Relaxed structures: Fm-3m RbBr(100) on Pnma MoO3(100)

5 cells of RbBr(100) on 8 of MoO3(100), with [031] along [011]; the film is strained by +1.8% and −3.8% in the plane and +0.4% along its normal. The learned potential PET-MAD placed the film on the substrate, for up to three pairs of terminations. DFT then relaxed up to 6 Å on each side of the interface, with the rest of the substrate held and the rest of the film rigid, and the same atoms of each slab alone.

The interface (30 Br, 48 Mo, 144 O and 30 Rb atoms), relaxed in r2SCAN+rVV10:
252
Lattice="7.3737 7.8029 0 -7.3737 7.8029 0 0 0 53.76" pbc="T T F"
O -2.768 4.014 6.803
O 0.919 4.014 6.803
O -6.454 7.915 6.803
O -2.768 7.915 6.803
O 0.919 7.915 6.803
O 4.606 7.915 6.803
O -2.768 11.816 6.803
O 0.919 11.816 6.803
Mo -2.767 4.184 8.46
Mo 0.919 4.184 8.46
Mo -6.454 8.085 8.46
Mo -2.767 8.085 8.46
Mo 0.919 8.085 8.46
Mo 4.606 8.085 8.46
Mo -2.768 11.987 8.46
Mo 0.919 11.987 8.46
O 0.918 2.015 8.676
O -2.769 5.917 8.676
O 0.918 5.917 8.676
O 4.605 5.917 8.676
O -2.769 9.818 8.676
O 0.918 9.818 8.676
O 4.605 9.818 8.676
O 0.918 13.72 8.676
O -0.925 3.886 9.001
O 2.762 3.886 9.001
O -4.612 7.787 9.001
O -0.925 7.787 9.001
O 2.762 7.787 9.001
O 6.449 7.787 9.001
O -0.925 11.689 9.001
O 2.762 11.689 9.001
O -2.769 3.903 10.838
O 0.917 3.903 10.838
O -6.456 7.804 10.838
O -2.769 7.804 10.838
O 0.917 7.804 10.838
O 4.604 7.804 10.838
O -2.77 11.706 10.838
O 0.917 11.706 10.838
O -0.927 1.88 11.137
O -4.614 5.781 11.137
O -0.927 5.781 11.137
O 2.76 5.781 11.137
O -4.614 9.682 11.137
O -0.927 9.682 11.137
O 2.76 9.682 11.137
O -0.927 13.584 11.137
Mo -0.923 3.609 11.365
Mo 2.764 3.609 11.365
Mo -4.61 7.51 11.365
Mo -0.923 7.51 11.365
Mo 2.764 7.511 11.365
Mo 6.451 7.511 11.365
Mo -0.923 11.412 11.365
Mo 2.764 11.412 11.365
O -0.922 3.767 13.03
O 2.765 3.767 13.03
O -4.609 7.669 13.03
O -0.922 7.669 13.03
O 2.765 7.669 13.03
O 6.452 7.669 13.03
O -0.922 11.57 13.03
O 2.765 11.57 13.03
O 0.922 1.817 13.625
O -2.765 5.718 13.625
O 0.922 5.718 13.625
O 4.609 5.718 13.625
O -2.765 9.62 13.625
O 0.922 9.62 13.625
O 4.609 9.62 13.625
O 0.922 13.521 13.625
Mo 0.922 1.651 15.291
Mo -2.765 5.553 15.291
Mo 0.922 5.553 15.291
Mo 4.609 5.553 15.291
Mo -2.765 9.454 15.291
Mo 0.922 9.454 15.291
Mo 4.609 9.454 15.291
Mo 0.922 13.355 15.291
O -2.765 3.819 15.513
O 0.922 3.819 15.513
O -6.452 7.721 15.513
O -2.765 7.721 15.513
O 0.922 7.721 15.513
O 4.609 7.721 15.513
O -2.765 11.622 15.513
O 0.922 11.622 15.513
O -0.922 1.95 15.821
O -4.609 5.852 15.821
O -0.922 5.852 15.821
O 2.765 5.852 15.821
O -4.609 9.753 15.821
O -0.922 9.753 15.821
O 2.765 9.753 15.821
O -0.922 13.655 15.821
O 0.922 1.951 17.642
O -2.765 5.852 17.642
O 0.922 5.852 17.642
O 4.609 5.852 17.642
O -2.765 9.754 17.642
O 0.922 9.754 17.642
O 4.609 9.754 17.642
O 0.922 13.655 17.642
O -0.922 3.984 17.95
O 2.765 3.984 17.95
O -4.609 7.885 17.95
O -0.922 7.885 17.95
O 2.765 7.885 17.95
O 6.452 7.885 17.95
O -0.922 11.787 17.95
O 2.765 11.787 17.95
Mo -0.922 2.25 18.172
Mo -4.609 6.152 18.172
Mo -0.922 6.152 18.172
Mo 2.765 6.152 18.172
Mo -4.609 10.053 18.172
Mo -0.922 10.053 18.172
Mo 2.765 10.053 18.172
Mo -0.922 13.955 18.172
O -0.922 2.085 19.838
O -4.609 5.986 19.838
O -0.922 5.986 19.838
O 2.765 5.986 19.838
O -4.609 9.888 19.838
O -0.922 9.888 19.838
O 2.765 9.888 19.838
O -0.922 13.789 19.838
O -2.765 4.035 20.433
O 0.922 4.035 20.433
O -6.452 7.937 20.433
O -2.765 7.937 20.433
O 0.922 7.937 20.433
O 4.609 7.937 20.433
O -2.765 11.838 20.433
O 0.922 11.838 20.433
Mo -2.769 4.197 22.095
Mo 0.913 4.202 22.094
Mo -6.453 8.099 22.095
Mo -2.761 8.103 22.095
Mo 0.925 8.1 22.095
Mo 4.609 8.097 22.096
Mo -2.764 12.003 22.095
Mo 0.923 11.998 22.096
O 0.922 2.026 22.318
O -2.765 5.927 22.322
O 0.914 5.932 22.322
O 4.612 5.931 22.323
O -2.764 9.834 22.32
O 0.926 9.831 22.327
O 4.602 9.827 22.328
O 0.922 13.729 22.325
O -0.931 3.901 22.622
O 2.763 3.912 22.616
O -4.606 7.801 22.627
O -0.916 7.807 22.63
O 2.765 7.802 22.637
O 6.451 7.804 22.627
O -0.92 11.704 22.636
O 2.764 11.706 22.643
O 0.906 3.893 24.421
O -2.75 7.794 24.42
O -2.764 3.892 24.479
O -6.443 7.798 24.464
O 0.917 7.801 24.468
O 4.605 7.798 24.488
O -2.773 11.709 24.454
O 0.923 11.704 24.482
O -4.602 9.676 24.716
O -0.923 13.586 24.748
O -0.923 1.859 24.757
O -4.602 5.775 24.809
O -0.918 5.767 24.817
O 2.757 5.776 24.768
O -0.927 9.691 24.805
O 2.761 9.676 24.798
Mo -0.922 3.597 24.996
Mo 2.751 3.606 24.957
Mo -4.592 7.52 24.971
Mo -0.922 7.511 24.997
Mo 2.763 7.51 25.002
Mo 6.461 7.516 24.998
Mo -0.931 11.43 24.995
Mo 2.762 11.414 25.008
O 2.657 3.741 26.617
O -4.49 7.755 26.622
O -0.864 3.703 26.662
O 2.722 7.645 26.669
O 6.508 7.636 26.665
O -0.973 7.712 26.655
O -0.978 11.643 26.654
O 2.781 11.579 26.673
Rb -1.038 13.379 29.443
Rb 0.442 2.49 29.48
Rb -2.52 8.669 29.451
Br 0.45 10.23 29.538
Br -1.038 5.592 29.613
Rb 1.925 7.134 29.579
Br 4.857 8.735 29.566
Rb 3.381 11.832 29.615
Br 3.432 4.01 29.742
Br -5.505 7.135 29.674
Br 0.432 2.463 32.98
Rb -1.039 5.577 33.01
Rb -5.469 7.144 33.033
Br 1.913 7.142 33.017
Br -2.513 8.686 32.975
Rb 4.869 8.691 32.991
Rb 0.424 10.258 32.976
Br 3.381 11.812 33.032
Br -1.037 13.377 32.969
Rb 3.391 4.007 33.062
Rb 0.435 2.454 36.439
Br 3.385 4.014 36.439
Br -1.04 5.575 36.439
Br -5.464 7.135 36.439
Rb 1.91 7.135 36.439
Rb -2.514 8.696 36.439
Br 4.859 8.696 36.439
Br 0.435 10.256 36.439
Rb 3.385 11.817 36.439
Rb -1.04 13.378 36.439
Br 0.435 2.454 39.88
Rb 3.385 4.014 39.88
Rb -1.04 5.575 39.88
Rb -5.464 7.135 39.88
Br 1.91 7.135 39.88
Br -2.514 8.696 39.88
Rb 4.859 8.696 39.88
Rb 0.435 10.256 39.88
Br 3.385 11.817 39.88
Br -1.04 13.378 39.88
Rb 0.444 2.462 43.329
Br 3.392 4.025 43.323
Br -1.032 5.585 43.323
Br -5.456 7.146 43.323
Rb 1.918 7.143 43.329
Rb -2.506 8.704 43.329
Br 4.867 8.706 43.323
Br 0.443 10.267 43.323
Rb 3.393 11.825 43.329
Rb -1.031 13.386 43.329
Br 0.434 2.463 46.748
Rb 3.385 4.021 46.749
Rb -1.039 5.581 46.749
Rb -5.464 7.142 46.749
Br 1.909 7.145 46.748
Br -2.515 8.706 46.748
Rb 4.86 8.702 46.749
Rb 0.435 10.263 46.749
Br 3.384 11.827 46.748
Br -1.04 13.387 46.748

The strained slab of Fm-3m RbBr(100) alone (30 Br and 30 Rb atoms), relaxed in r2SCAN+rVV10:
60
Lattice="7.3737 7.8029 0 -7.3737 7.8029 0 0 0 30.24" pbc="T T F"
Rb 0.434 2.465 6.531
Br 3.382 4.029 6.545
Br -1.041 5.589 6.533
Br -5.465 7.151 6.538
Rb -2.513 8.704 6.532
Br 4.857 8.711 6.535
Br 0.435 10.271 6.538
Rb 3.385 11.827 6.547
Rb -1.039 13.388 6.521
Rb 1.91 7.146 6.563
Br 0.437 2.461 9.963
Rb 3.391 4.012 9.964
Rb -1.036 5.574 9.955
Rb -5.462 7.138 9.96
Br 1.911 7.143 9.983
Br -2.512 8.696 9.964
Rb 4.865 8.695 9.957
Rb 0.433 10.264 9.96
Br 3.386 11.821 9.974
Br -1.039 13.385 9.954
Rb 0.432 2.454 13.409
Br 3.382 4.014 13.409
Br -1.042 5.575 13.409
Br -5.467 7.135 13.409
Rb 1.907 7.135 13.409
Rb -2.517 8.696 13.409
Br 4.857 8.696 13.409
Br 0.432 10.256 13.409
Rb 3.382 11.817 13.409
Rb -1.042 13.378 13.409
Br 0.432 2.454 16.85
Rb 3.382 4.014 16.85
Rb -1.042 5.575 16.85
Rb -5.467 7.135 16.85
Br 1.907 7.135 16.85
Br -2.517 8.696 16.85
Rb 4.857 8.696 16.85
Rb 0.432 10.256 16.85
Br 3.382 11.817 16.85
Br -1.042 13.378 16.85
Rb 0.441 2.462 20.299
Br 3.389 4.025 20.293
Br -1.035 5.585 20.293
Br -5.459 7.146 20.293
Rb 1.916 7.144 20.299
Rb -2.509 8.704 20.299
Br 4.864 8.706 20.293
Br 0.44 10.267 20.293
Rb 3.39 11.825 20.299
Rb -1.034 13.386 20.299
Br 0.432 2.463 23.718
Rb 3.382 4.021 23.719
Rb -1.042 5.581 23.719
Rb -5.466 7.142 23.719
Br 1.906 7.145 23.718
Br -2.518 8.706 23.718
Rb 4.857 8.702 23.719
Rb 0.433 10.263 23.719
Br 3.381 11.827 23.718
Br -1.043 13.387 23.718
